Relaxed point defects in CdSiN2 (Pna21)

Each is one defect in a periodic cell, named by the atoms that it adds and removes. Nearby atoms may have rearranged, and its site needn't be the most stable one. Unless it was free, the lattice is the bulk crystal's, which may come from another functional.

S in place of one Si atom (Cd16N32SSi15), relaxed in HSE06:
64
Lattice="-5.3795 -6.7143 5.2497 5.3795 -6.7143 5.2497 -5.3795 6.7143 5.2497" pbc="T T T"
N -2.058 2.199 2.243
Cd -0.422 -0.841 2.659
N -0.07 -3.906 4.323
N -2.841 0.502 4.34
N -2.703 -2.334 4.708
N -0.428 -0.959 4.929
Cd -4.971 -5.879 5.245
Cd 0.436 -5.889 5.25
Si -2.161 -0.865 5.215
Cd -4.899 0.786 5.228
Cd -2.279 2.506 5.233
Cd -2.181 -4.272 5.274
Cd 2.955 -4.241 5.277
S -5.225 -2.479 5.265
Si 0.348 -2.496 5.258
Si -5.028 4.193 5.263
N 2.904 -7.247 6.932
N -5.368 -2.788 6.896
N -2.45 -0.538 6.936
N -2.507 -7.252 6.996
N 0.19 -2.842 6.97
N -5.181 3.9 6.971
N 0.665 -5.604 7.509
N -4.708 -5.536 7.472
N -2.015 -4.502 7.534
N -4.685 1.121 7.453
N -7.354 2.174 7.472
N -2.014 2.231 7.486
Cd -3.123 -2.517 7.737
Cd -0.395 -0.83 7.849
Cd -3.125 -9.242 7.891
Cd 2.308 -9.246 7.887
Cd -0.424 -7.539 7.861
Si -3.034 -5.865 7.902
Si 2.355 -5.916 7.884
Si -5.773 -4.216 7.868
Si -0.332 -4.207 7.899
Cd -5.841 -0.768 7.89
Si -3.002 0.822 7.855
Si -5.687 2.511 7.879
N -2.872 -6.165 9.613
N -0.156 -3.913 9.609
N -5.589 -3.842 9.558
N -8.272 0.527 9.627
N -2.878 0.508 9.563
N -0.373 -10.53 9.689
N -3.351 -8.958 10.13
N -0.79 -7.894 10.145
N -8.724 -2.225 10.129
N -3.358 -2.226 10.06
N -6.049 -1.121 10.123
N -0.653 -1.149 10.093
Si -2.467 -7.548 10.55
Cd -2.23 -4.165 10.493
Si -5.03 -2.494 10.495
Si -2.338 -0.856 10.48
Si -7.735 -0.844 10.532
Cd -4.897 -5.729 10.562
N -5.174 -2.793 12.228
N -2.564 -7.251 12.256
N -4.711 -5.504 12.85
Cd -3.128 -9.25 13.139
Si -3.025 -5.849 13.172
Si -5.74 -4.138 13.155

V in place of one Cd atom (Cd15N32Si16V, charge +3), loosely relaxed in r2SCAN:
64
Lattice="-5.3795 -6.7143 5.2497 5.3795 -6.7143 5.2497 -5.3795 6.7143 5.2497" pbc="T T T"
N -2.007 2.222 2.236
Cd -0.445 -0.855 2.653
N -0.215 -3.903 4.361
N -2.897 0.564 4.375
N -3.378 -2.206 4.846
N -0.687 -1.139 4.863
V -4.841 -5.849 5.211
Cd -2.257 -4.117 5.25
Cd -4.992 0.856 5.221
Cd 0.397 -5.876 5.275
Cd 3.037 -4.19 5.255
Si -5.02 -2.519 5.295
Si 0.324 -2.519 5.264
Si -2.372 -0.822 5.27
Cd -2.223 2.506 5.261
Si -5.014 4.228 5.294
N -2.477 -7.295 6.977
N 2.896 -7.217 7.004
N -5.173 -2.774 6.986
N 0.19 -2.805 6.977
N -2.506 -0.532 6.985
N -5.225 3.908 6.982
N -4.668 -5.526 7.066
N 0.665 -5.549 7.527
N -2.02 -4.495 7.463
N -4.709 1.164 7.468
N -2.004 2.223 7.548
N -7.43 2.187 7.566
Si -2.968 -5.891 7.821
Si -5.733 -4.143 7.828
Cd -0.441 -0.858 7.843
Cd -3.122 -9.261 7.886
Cd 2.29 -9.222 7.852
Cd -0.368 -7.557 7.857
Si 2.346 -5.849 7.917
Si -0.347 -4.166 7.898
Cd -3.086 -2.512 7.903
Cd -5.781 -0.792 7.854
Si -3.041 0.844 7.893
Si -5.733 2.512 7.896
N -2.935 -6.196 9.536
N -5.483 -3.914 9.535
N -0.27 -3.788 9.603
N -2.898 0.559 9.608
N -0.035 -10.877 9.716
N -8.572 0.482 9.689
N -3.378 -8.95 10.113
N -0.706 -7.944 10.066
N -8.721 -2.264 10.124
N -3.292 -2.176 10.147
N -6.065 -1.144 10.1
N -0.491 -0.843 10.222
Si -2.374 -7.574 10.483
Cd -4.995 -5.901 10.475
Cd -2.302 -4.217 10.51
Si -4.997 -2.52 10.5
Si -7.728 -0.925 10.553
Si -2.337 -0.757 10.551
N -2.494 -7.251 12.212
N -5.165 -2.864 12.223
N -4.735 -5.622 12.727
Cd -3.106 -9.238 13.11
Si -3.072 -5.891 13.087
Si -5.702 -4.247 13.115

V in place of one Cd atom (Cd15N32Si16V, charge -1, atomic moments summing to 2 μB), loosely relaxed in r2SCAN:
64
Lattice="-5.3795 -6.7143 5.2497 5.3795 -6.7143 5.2497 -5.3795 6.7143 5.2497" pbc="T T T"
N -1.999 2.215 2.246
Cd -0.374 -0.783 2.575
N -0.223 -3.9 4.363
N -2.881 0.549 4.352
N -3.379 -2.179 4.864
N -0.683 -1.147 4.851
V -4.957 -5.793 5.045
Cd 0.412 -5.892 5.247
Cd -2.334 -4.2 5.249
Cd -4.97 0.847 5.248
Cd -2.239 2.523 5.24
Cd 3.103 -4.178 5.255
Si -5.048 -2.48 5.272
Si 0.315 -2.523 5.262
Si -2.354 -0.825 5.26
Si -5.041 4.199 5.279
N -2.477 -7.269 6.978
N 2.888 -7.239 6.981
N -5.188 -2.79 6.974
N 0.188 -2.826 6.973
N -2.488 -0.518 6.971
N -5.206 3.883 6.985
N -4.688 -5.548 7.305
N 0.687 -5.559 7.497
N -2.009 -4.514 7.491
N -4.693 1.153 7.507
N -7.402 2.188 7.512
N -2.005 2.227 7.51
Si -3.042 -5.882 7.841
Si -5.688 -4.201 7.842
Cd -3.116 -9.242 7.872
Cd 2.305 -9.235 7.871
Cd -0.396 -7.545 7.86
Si 2.364 -5.867 7.892
Si -0.339 -4.197 7.891
Cd -3.092 -2.524 7.866
Cd -0.43 -0.872 7.902
Cd -5.798 -0.817 7.866
Si -3.014 0.848 7.896
Si -5.724 2.513 7.902
N -0.158 -10.594 9.624
N -2.947 -6.191 9.567
N -5.513 -3.911 9.564
N -0.213 -3.875 9.599
N -8.325 0.488 9.624
N -2.86 0.538 9.604
N -3.382 -8.936 10.12
N -0.702 -7.843 10.108
N -8.734 -2.252 10.133
N -3.34 -2.198 10.118
N -6.061 -1.163 10.112
N -0.619 -1.097 10.166
Si -2.384 -7.548 10.497
Cd -4.993 -5.897 10.545
Cd -2.295 -4.211 10.49
Si -5.021 -2.526 10.496
Si -7.745 -0.867 10.524
Si -2.321 -0.827 10.526
N -2.522 -7.24 12.211
N -5.163 -2.842 12.209
N -4.731 -5.588 12.858
Cd -3.099 -9.241 13.121
Si -3.033 -5.892 13.165
Si -5.715 -4.177 13.153

V in place of one Cd atom (Cd15N32Si16V, atomic moments summing to 2.6 μB), loosely relaxed in r2SCAN:
64
Lattice="-5.3795 -6.7143 5.2497 5.3795 -6.7143 5.2497 -5.3795 6.7143 5.2497" pbc="T T T"
N -2.009 2.221 2.244
Cd -0.376 -0.785 2.572
N -0.223 -3.902 4.364
N -2.881 0.549 4.356
N -0.671 -1.138 4.849
N -3.366 -2.191 4.864
V -4.963 -5.802 5.053
Cd 0.412 -5.888 5.247
Cd -4.967 0.848 5.247
Cd -2.246 2.523 5.239
Cd -2.329 -4.204 5.25
Cd 3.108 -4.183 5.254
Si -5.041 -2.484 5.269
Si 0.323 -2.522 5.26
Si -2.347 -0.828 5.26
Si -5.038 4.197 5.277
N -2.476 -7.268 6.982
N 2.886 -7.244 6.984
N -5.186 -2.787 6.976
N 0.191 -2.823 6.975
N -2.485 -0.522 6.975
N -5.199 3.886 6.986
N -4.696 -5.553 7.316
N 0.678 -5.566 7.495
N -2.018 -4.505 7.49
N -4.702 1.145 7.503
N -7.408 2.196 7.506
N -2.012 2.23 7.505
Si -3.046 -5.879 7.845
Si -5.695 -4.2 7.844
Cd -3.115 -9.239 7.872
Cd 2.302 -9.232 7.871
Cd -0.398 -7.548 7.861
Si 2.359 -5.868 7.892
Si -0.342 -4.197 7.889
Cd -3.095 -2.521 7.867
Cd -0.428 -0.873 7.904
Cd -5.799 -0.82 7.868
Si -3.019 0.847 7.895
Si -5.727 2.513 7.899
N -0.16 -10.599 9.625
N -2.941 -6.186 9.575
N -5.525 -3.916 9.572
N -0.212 -3.882 9.602
N -8.327 0.499 9.626
N -2.866 0.539 9.606
N -3.37 -8.942 10.118
N -0.69 -7.836 10.109
N -8.729 -2.25 10.13
N -3.336 -2.206 10.115
N -6.054 -1.154 10.11
N -0.619 -1.1 10.161
Si -2.375 -7.548 10.5
Cd -4.989 -5.894 10.539
Cd -2.291 -4.21 10.488
Si -5.022 -2.525 10.496
Si -7.742 -0.861 10.523
Si -2.322 -0.83 10.526
N -2.518 -7.244 12.217
N -5.162 -2.835 12.212
N -4.736 -5.589 12.837
Cd -3.101 -9.239 13.122
Si -3.037 -5.889 13.161
Si -5.718 -4.176 13.15

V in place of one Cd atom (Cd39N80Si40V, charge +1, atomic moments summing to 1.8 μB), relaxed in r2SCAN:
160
Lattice="0 13.4287 0 5.3795 6.7143 -10.4993 -10.7589 6.7143 -5.2497" pbc="T T T"
N -2.489 12.877 -14.025
N -5.168 17.339 -14.019
N -2.49 19.605 -14.027
N -5.192 24.052 -14.023
N -4.693 14.582 -13.742
N -2.007 15.638 -13.518
N -4.704 21.293 -13.524
N -2.017 22.357 -13.515
Si -3.027 14.266 -13.156
Si -5.705 15.946 -13.16
Cd -3.097 10.887 -13.117
Cd -5.771 12.62 -13.127
Cd -0.397 12.606 -13.124
Si -0.325 15.951 -13.111
Cd -3.077 17.621 -13.123
Cd -5.78 19.322 -13.126
Cd -0.402 19.321 -13.131
Si -3.025 20.979 -13.117
Si -5.717 22.665 -13.115
Si -0.339 22.672 -13.117
N -0.209 9.545 -11.404
N -2.937 13.965 -11.439
N 2.507 13.956 -11.398
N -5.54 16.216 -11.443
N -0.176 16.259 -11.4
N -2.887 20.671 -11.405
N 2.497 20.691 -11.39
N -5.582 22.96 -11.4
N -3.371 11.213 -10.884
N 2.009 11.207 -10.887
N -6.056 12.287 -10.894
N -0.683 12.298 -10.891
N -3.349 17.92 -10.889
N 2.059 17.946 -10.879
N -6.053 18.982 -10.885
N -0.657 19.005 -10.884
Cd -2.289 9.235 -10.504
Cd 3.082 9.252 -10.504
Si -5.05 10.906 -10.488
Si 0.322 10.916 -10.487
Si -7.738 12.591 -10.485
Si -2.37 12.6 -10.506
Si 3.03 12.575 -10.489
Cd -4.985 14.253 -10.481
Cd 0.416 14.263 -10.498
Cd -2.269 15.942 -10.512
Cd 3.092 15.947 -10.492
Cd -7.645 15.953 -10.517
Si -5.031 17.604 -10.51
Si 0.362 17.634 -10.483
Si -7.731 19.297 -10.475
Si -2.343 19.301 -10.488
Si 3.043 19.338 -10.467
Cd -4.967 20.968 -10.509
Cd 0.395 20.987 -10.502
Cd -7.659 22.66 -10.493
N 2.899 6.185 -8.76
N -5.199 10.599 -8.775
N 0.197 10.613 -8.774
N -7.872 12.896 -8.773
N -2.499 12.905 -8.792
N 2.899 12.89 -8.777
N -5.176 17.308 -8.796
N 0.219 17.323 -8.771
N -2.481 19.608 -8.776
N -7.872 19.601 -8.749
N -4.702 7.856 -8.262
N 0.678 7.862 -8.259
N -2.015 8.934 -8.262
N 3.371 8.929 -8.271
N -4.707 14.573 -8.255
N 0.679 14.569 -8.251
N -7.394 15.637 -8.268
N -2.009 15.647 -8.263
N 3.364 15.64 -8.255
N -7.409 8.903 -8.218
Si -3.018 7.553 -7.865
Si 2.354 7.558 -7.857
Si -5.717 9.223 -7.857
Si -0.335 9.237 -7.862
Cd -8.457 10.908 -7.882
Cd -3.098 10.91 -7.891
Cd 2.28 10.907 -7.875
Cd -5.782 12.599 -7.879
Cd -0.415 12.602 -7.885
Si -8.409 14.268 -7.861
Si -3.023 14.273 -7.865
Si 2.359 14.26 -7.857
Si -5.716 15.949 -7.867
Si -0.328 15.949 -7.859
Cd -8.471 17.596 -7.883
Cd -3.092 17.616 -7.887
Cd 2.294 17.616 -7.864
Cd -5.76 19.301 -7.91
Cd -0.398 19.31 -7.869
Si -8.427 20.967 -7.852
N -2.877 7.251 -6.152
N -5.589 16.267 -6.157
N -8.427 7.248 -6.083
N 2.487 7.252 -6.146
N -5.58 9.536 -6.145
N -0.199 9.539 -6.149
N -8.284 13.959 -6.148
N -2.889 13.972 -6.15
N 2.494 13.958 -6.138
N -0.2 16.244 -6.138
N -6.068 19.033 -5.66
N 2.019 4.491 -5.616
N -0.668 5.562 -5.617
N -8.74 11.203 -5.638
N -3.364 11.22 -5.641
N 2.021 11.208 -5.627
N -6.055 12.29 -5.637
N -0.675 12.289 -5.634
N -8.732 17.923 -5.633
N -3.373 17.939 -5.64
V -10.286 7.546 -5.342
Cd -2.283 9.245 -5.257
Cd -7.641 9.255 -5.252
Cd -10.373 14.263 -5.269
Cd -4.976 14.272 -5.257
Cd 0.4 14.253 -5.26
Cd -7.661 15.939 -5.254
Si 0.338 4.183 -5.217
Si -2.351 5.877 -5.237
Cd -4.949 7.555 -5.249
Cd 0.402 7.55 -5.249
Si -10.407 10.883 -5.225
Si -5.041 10.917 -5.236
Si 0.336 10.912 -5.24
Si -7.735 12.589 -5.238
Si -2.356 12.597 -5.239
Cd -2.292 15.963 -5.248
Si -5.056 17.642 -5.248
Si -10.408 17.657 -5.225
Si -7.737 19.289 -5.222
N 0.212 3.869 -3.493
N -2.486 6.182 -3.525
N -5.178 10.611 -3.525
N 0.2 10.612 -3.525
N -2.494 12.903 -3.522
N -5.196 17.335 -3.535
N -4.699 7.859 -3.007
N 0.667 7.868 -2.995
N -2.017 8.934 -3.009
N 0.652 14.537 -2.971
N -4.7 14.585 -3.011
N -2.012 15.657 -2.979
Si -0.332 2.497 -2.592
Cd -3.11 4.201 -2.638
Cd -0.403 5.886 -2.64
Si -3.018 7.553 -2.61
Si -0.342 9.248 -2.607
Cd -3.1 10.903 -2.63
Cd -0.433 12.565 -2.636
Si -3.026 14.275 -2.604
N -0.223 9.596 -0.899
N -0.12 2.68 -0.828
N -0.678 5.513 -0.411
N -0.581 12.443 -0.332

V in place of one Cd atom (Cd39N80Si40V, charge +2, atomic moments summing to 1 μB), relaxed in r2SCAN:
160
Lattice="0 13.4287 0 5.3795 6.7143 -10.4993 -10.7589 6.7143 -5.2497" pbc="T T T"
N -2.489 12.862 -14.019
N -5.162 17.344 -14.01
N -2.49 19.6 -14.028
N -5.186 24.057 -14.02
N -4.688 14.598 -13.857
N -2.001 15.634 -13.523
N -4.704 21.296 -13.533
N -2.015 22.348 -13.516
Si -3.009 14.261 -13.173
Si -5.724 15.959 -13.172
Cd -3.087 10.874 -13.106
Cd -5.785 12.599 -13.098
Cd -0.387 12.604 -13.122
Si -0.315 15.95 -13.107
Cd -3.067 17.622 -13.116
Cd -5.777 19.327 -13.118
Cd -0.399 19.322 -13.134
Si -3.026 20.973 -13.118
Si -5.717 22.664 -13.115
Si -0.34 22.673 -13.116
N -2.953 13.957 -11.459
N -5.525 16.204 -11.461
N -0.211 9.546 -11.403
N 2.522 13.957 -11.397
N -0.166 16.261 -11.396
N -2.888 20.666 -11.406
N 2.496 20.7 -11.391
N -5.58 22.956 -11.401
N -3.371 11.209 -10.881
N 2.007 11.209 -10.89
N -6.054 12.285 -10.887
N -0.685 12.303 -10.892
N -3.339 17.913 -10.889
N 2.079 17.96 -10.874
N -6.046 18.97 -10.884
N -0.65 19.002 -10.887
Cd -2.29 9.228 -10.5
Cd 3.057 9.254 -10.502
Si -5.049 10.899 -10.486
Si 0.319 10.917 -10.488
Si -7.739 12.589 -10.48
Si -2.374 12.598 -10.508
Si 3.033 12.571 -10.488
Cd -4.987 14.254 -10.472
Cd 0.428 14.263 -10.496
Cd -7.64 15.949 -10.52
Cd -2.263 15.93 -10.516
Cd 3.099 15.95 -10.489
Si -5.019 17.595 -10.513
Si 0.372 17.638 -10.48
Si -7.723 19.291 -10.477
Si -2.337 19.298 -10.489
Si 3.037 19.365 -10.458
Cd -4.964 20.962 -10.51
Cd 0.384 20.987 -10.501
Cd -7.654 22.653 -10.487
N 2.909 6.187 -8.752
N -5.207 10.594 -8.776
N 0.195 10.612 -8.776
N -7.875 12.892 -8.77
N -2.504 12.907 -8.795
N 2.909 12.89 -8.777
N -5.175 17.296 -8.801
N 0.225 17.321 -8.769
N -2.479 19.603 -8.777
N -7.87 19.589 -8.748
N -4.702 7.847 -8.262
N 0.674 7.859 -8.26
N -2.019 8.929 -8.262
N 3.362 8.929 -8.273
N -4.706 14.568 -8.251
N -7.393 15.631 -8.269
N -2.006 15.644 -8.267
N 3.365 15.642 -8.253
N -7.408 8.887 -8.194
N 0.682 14.566 -8.247
Si -3.017 7.547 -7.865
Si 2.347 7.559 -7.851
Si -5.71 9.216 -7.854
Si -0.34 9.236 -7.863
Cd -8.45 10.903 -7.886
Cd -3.1 10.906 -7.893
Cd 2.273 10.917 -7.873
Cd -5.781 12.593 -7.874
Cd -0.422 12.599 -7.89
Si -8.41 14.265 -7.86
Si -3.022 14.273 -7.863
Si 2.363 14.26 -7.857
Si -5.716 15.943 -7.867
Si -0.326 15.949 -7.857
Cd -8.463 17.585 -7.887
Cd -3.089 17.612 -7.888
Cd 2.291 17.614 -7.857
Cd -5.755 19.292 -7.913
Cd -0.4 19.306 -7.862
Si -8.437 20.955 -7.869
N -2.872 7.249 -6.152
N -0.196 9.533 -6.15
N -5.586 16.268 -6.159
N -8.502 7.225 -6.07
N 2.486 7.248 -6.144
N -5.572 9.529 -6.143
N -8.287 13.954 -6.148
N -2.88 13.972 -6.148
N 2.502 13.954 -6.137
N -0.2 16.244 -6.134
N -6.073 19.037 -5.66
N 2.022 4.484 -5.606
N -0.663 5.557 -5.607
N -8.73 11.194 -5.64
N -3.36 11.219 -5.641
N 2.026 11.205 -5.627
N -6.053 12.286 -5.635
N -0.67 12.283 -5.632
N -8.714 17.906 -5.635
N -3.371 17.939 -5.64
V -10.284 7.539 -5.335
Cd -2.279 9.244 -5.258
Cd -7.623 9.262 -5.251
Cd 0.402 14.249 -5.279
Cd -10.373 14.26 -5.276
Cd -4.969 14.269 -5.26
Cd -7.649 15.923 -5.251
Si 0.34 4.177 -5.208
Si -2.348 5.876 -5.235
Cd -4.942 7.548 -5.247
Cd 0.4 7.55 -5.243
Si -10.385 10.883 -5.208
Si -5.036 10.915 -5.237
Si 0.341 10.905 -5.244
Si -7.731 12.587 -5.238
Si -2.352 12.594 -5.24
Cd -2.292 15.964 -5.245
Si -5.054 17.641 -5.249
Si -10.379 17.654 -5.214
Si -7.734 19.267 -5.206
N 0.216 3.854 -3.477
N -2.485 6.181 -3.524
N -5.176 10.609 -3.526
N 0.205 10.613 -3.526
N -2.493 12.903 -3.521
N -5.198 17.336 -3.537
N -4.695 7.856 -3.004
N 0.665 7.87 -2.983
N -2.018 8.936 -3.008
N 0.646 14.52 -2.98
N -4.702 14.588 -3.013
N -2.01 15.656 -2.963
Cd -0.431 12.561 -2.661
Si -0.33 2.475 -2.598
Cd -3.11 4.204 -2.643
Cd -0.401 5.882 -2.642
Si -3.013 7.553 -2.609
Si -0.345 9.253 -2.608
Cd -3.1 10.903 -2.628
Si -3.031 14.275 -2.606
N -0.224 9.623 -0.902
N -0.066 2.613 -0.789
N -0.679 5.481 -0.414
N -0.523 12.519 -0.286

V in place of one Cd atom (Cd15N32Si16V, charge +3), loosely relaxed in HSE06:
64
Lattice="-5.3795 -6.7143 5.2497 5.3795 -6.7143 5.2497 -5.3795 6.7143 5.2497" pbc="T T T"
N -2.012 2.225 2.236
Cd -0.461 -0.868 2.648
N -0.214 -3.906 4.362
N -2.896 0.566 4.378
N -3.375 -2.208 4.843
N -0.684 -1.138 4.859
V -4.84 -5.846 5.217
Cd -4.979 0.858 5.222
Cd 0.401 -5.877 5.279
Cd 3.044 -4.194 5.256
Cd -2.248 -4.102 5.256
Si -5.014 -2.522 5.297
Si 0.326 -2.52 5.264
Si -2.37 -0.822 5.27
Cd -2.217 2.507 5.261
Si -5.011 4.235 5.291
N -2.475 -7.299 6.985
N 2.892 -7.219 7.008
N -4.66 -5.521 7.041
N -5.168 -2.772 6.986
N 0.188 -2.802 6.979
N -2.503 -0.535 6.987
N -5.224 3.909 6.979
N 0.661 -5.552 7.53
N -2.021 -4.49 7.464
N -4.71 1.16 7.466
N -2.005 2.224 7.545
N -7.43 2.189 7.568
Si -2.957 -5.891 7.823
Si -5.74 -4.136 7.825
Cd -0.443 -0.85 7.843
Cd -3.128 -9.264 7.888
Cd 2.278 -9.224 7.85
Cd -0.376 -7.561 7.862
Si 2.344 -5.849 7.918
Si -0.347 -4.164 7.898
Cd -3.095 -2.508 7.908
Cd -5.787 -0.792 7.854
Si -3.041 0.843 7.893
Si -5.73 2.511 7.895
N -2.926 -6.193 9.538
N -5.486 -3.915 9.533
N -0.268 -3.785 9.605
N -2.907 0.564 9.611
N -0.019 -10.902 9.719
N -8.602 0.478 9.7
N -3.375 -8.955 10.115
N -0.704 -7.949 10.069
N -8.718 -2.268 10.122
N -3.294 -2.174 10.146
N -6.069 -1.139 10.099
N -0.486 -0.826 10.228
Si -2.371 -7.578 10.484
Cd -4.981 -5.904 10.465
Cd -2.293 -4.21 10.51
Si -5 -2.519 10.498
Si -7.73 -0.933 10.564
Si -2.343 -0.751 10.553
N -2.493 -7.254 12.217
N -5.168 -2.863 12.224
N -4.734 -5.625 12.705
Cd -3.116 -9.238 13.111
Si -3.077 -5.886 13.076
Si -5.701 -4.257 13.104

V in place of one Cd atom (Cd15N32Si16V, charge +2, atomic moments summing to 1 μB), loosely relaxed in HSE06:
64
Lattice="-5.3795 -6.7143 5.2497 5.3795 -6.7143 5.2497 -5.3795 6.7143 5.2497" pbc="T T T"
N -2.009 2.224 2.239
Cd -0.433 -0.831 2.639
N -0.217 -3.905 4.359
N -2.892 0.561 4.37
N -3.367 -2.213 4.852
N -0.678 -1.131 4.858
V -4.887 -5.888 5.181
Cd -2.264 -4.148 5.248
Cd -4.977 0.848 5.224
Cd 0.417 -5.874 5.268
Cd 3.083 -4.184 5.254
Si -5.021 -2.53 5.281
Si 0.323 -2.52 5.26
Si -2.365 -0.828 5.264
Cd -2.222 2.516 5.252
Si -5.016 4.227 5.287
N -2.488 -7.282 6.976
N 2.893 -7.227 7
N -5.175 -2.781 6.981
N 0.186 -2.805 6.977
N -2.498 -0.531 6.982
N -5.22 3.911 6.98
N -4.68 -5.54 7.14
N 0.664 -5.557 7.52
N -2.024 -4.488 7.473
N -4.708 1.155 7.475
N -7.421 2.191 7.545
N -2.007 2.232 7.53
Si -3 -5.88 7.825
Si -5.716 -4.171 7.825
Cd -0.444 -0.856 7.844
Cd -3.127 -9.253 7.878
Cd 2.284 -9.227 7.86
Cd -0.396 -7.552 7.858
Si 2.348 -5.853 7.908
Si -0.348 -4.174 7.893
Cd -3.102 -2.513 7.888
Cd -5.79 -0.808 7.852
Si -3.033 0.849 7.888
Si -5.728 2.514 7.892
N -2.938 -6.193 9.549
N -5.494 -3.919 9.545
N -0.255 -3.805 9.603
N -2.885 0.563 9.605
N -0.061 -10.818 9.702
N -8.506 0.504 9.677
N -3.374 -8.957 10.113
N -0.7 -7.923 10.078
N -8.722 -2.253 10.12
N -3.304 -2.185 10.137
N -6.06 -1.136 10.102
N -0.523 -0.888 10.215
Si -2.375 -7.571 10.488
Cd -4.979 -5.896 10.505
Cd -2.291 -4.216 10.506
Si -5.009 -2.521 10.498
Si -7.733 -0.892 10.54
Si -2.346 -0.771 10.544
N -2.503 -7.25 12.217
N -5.168 -2.853 12.226
N -4.735 -5.618 12.766
Cd -3.11 -9.244 13.11
Si -3.061 -5.892 13.121
Si -5.706 -4.23 13.137

V in place of one Cd atom (Cd15N32Si16V, charge +1, atomic moments summing to 1.8 μB), relaxed in HSE06:
64
Lattice="-5.3795 -6.7143 5.2497 5.3795 -6.7143 5.2497 -5.3795 6.7143 5.2497" pbc="T T T"
N -2.007 2.222 2.239
Cd -0.41 -0.805 2.615
N -0.213 -3.903 4.356
N -2.892 0.554 4.364
N -3.368 -2.212 4.857
N -0.678 -1.134 4.853
V -4.898 -5.884 5.164
Cd -2.273 -4.169 5.246
Cd 3.104 -4.181 5.249
Cd -4.973 0.845 5.231
Cd -2.238 2.523 5.247
Cd 0.421 -5.877 5.259
Si -5.035 -2.531 5.269
Si 0.323 -2.518 5.259
Si -2.361 -0.832 5.261
Si -5.036 4.225 5.276
N -2.487 -7.27 6.976
N 2.886 -7.236 6.992
N -5.179 -2.794 6.977
N 0.189 -2.809 6.975
N -2.495 -0.53 6.978
N -5.212 3.908 6.979
N -4.689 -5.56 7.264
N 0.669 -5.561 7.509
N -2.02 -4.492 7.483
N -4.705 1.151 7.481
N -7.411 2.198 7.523
N -2.009 2.231 7.514
Si -3.022 -5.876 7.844
Si -5.702 -4.191 7.841
Cd -3.123 -9.245 7.872
Cd 2.287 -9.229 7.864
Cd -0.404 -7.548 7.86
Si 2.352 -5.86 7.899
Si -0.345 -4.181 7.89
Cd -3.105 -2.518 7.878
Cd -0.44 -0.857 7.868
Cd -5.789 -0.818 7.853
Si -3.027 0.849 7.889
Si -5.724 2.518 7.889
N -2.927 -6.188 9.568
N -5.518 -3.915 9.564
N -0.236 -3.838 9.602
N -2.882 0.554 9.606
N -0.112 -10.743 9.665
N -8.423 0.522 9.661
N -3.372 -8.948 10.114
N -0.692 -7.893 10.09
N -8.733 -2.239 10.12
N -3.325 -2.196 10.127
N -6.057 -1.137 10.102
N -0.581 -0.975 10.173
Si -2.371 -7.563 10.497
Cd -4.978 -5.896 10.516
Cd -2.288 -4.209 10.501
Si -5.021 -2.521 10.5
Si -7.734 -0.87 10.528
Si -2.34 -0.8 10.533
N -2.501 -7.248 12.223
N -5.17 -2.84 12.223
N -4.728 -5.605 12.778
Cd -3.107 -9.245 13.113
Si -3.047 -5.886 13.139
Si -5.707 -4.211 13.145

V in place of one Cd atom (Cd15N32Si16V, atomic moments summing to 2.6 μB), loosely relaxed in HSE06:
64
Lattice="-5.3795 -6.7143 5.2497 5.3795 -6.7143 5.2497 -5.3795 6.7143 5.2497" pbc="T T T"
N -2.009 2.224 2.243
Cd -0.386 -0.785 2.571
N -0.217 -3.904 4.361
N -2.882 0.553 4.353
N -0.669 -1.136 4.849
N -3.364 -2.199 4.866
V -4.966 -5.822 5.065
Cd 0.421 -5.888 5.246
Cd -4.957 0.845 5.249
Cd -2.247 2.527 5.24
Cd -2.313 -4.202 5.252
Cd 3.117 -4.18 5.253
Si -5.041 -2.493 5.271
Si 0.327 -2.522 5.258
Si -2.347 -0.829 5.254
Si -5.046 4.198 5.271
N -2.481 -7.265 6.983
N 2.887 -7.25 6.979
N -5.187 -2.788 6.982
N 0.193 -2.82 6.975
N -2.483 -0.53 6.972
N -5.195 3.891 6.984
N -4.7 -5.558 7.329
N 0.679 -5.574 7.493
N -2.016 -4.499 7.491
N -4.7 1.14 7.503
N -7.405 2.206 7.503
N -2.013 2.233 7.502
Si -3.047 -5.872 7.848
Si -5.695 -4.203 7.85
Cd -3.12 -9.238 7.871
Cd 2.291 -9.232 7.873
Cd -0.41 -7.549 7.865
Si 2.362 -5.871 7.887
Si -0.337 -4.2 7.886
Cd -3.106 -2.522 7.869
Cd -0.436 -0.872 7.9
Cd -5.806 -0.82 7.872
Si -3.013 0.844 7.89
Si -5.72 2.515 7.895
N -0.162 -10.606 9.626
N -2.936 -6.177 9.578
N -5.537 -3.916 9.579
N -0.209 -3.891 9.602
N -8.327 0.514 9.627
N -2.863 0.545 9.605
N -3.365 -8.943 10.118
N -0.683 -7.837 10.115
N -8.737 -2.244 10.126
N -3.347 -2.209 10.115
N -6.059 -1.146 10.114
N -0.627 -1.103 10.151
Si -2.371 -7.545 10.497
Cd -4.979 -5.893 10.538
Cd -2.283 -4.202 10.488
Si -5.032 -2.523 10.498
Si -7.749 -0.853 10.521
Si -2.327 -0.835 10.518
N -2.514 -7.248 12.217
N -5.166 -2.832 12.216
N -4.729 -5.592 12.842
Cd -3.107 -9.24 13.122
Si -3.026 -5.887 13.16
Si -5.717 -4.178 13.152
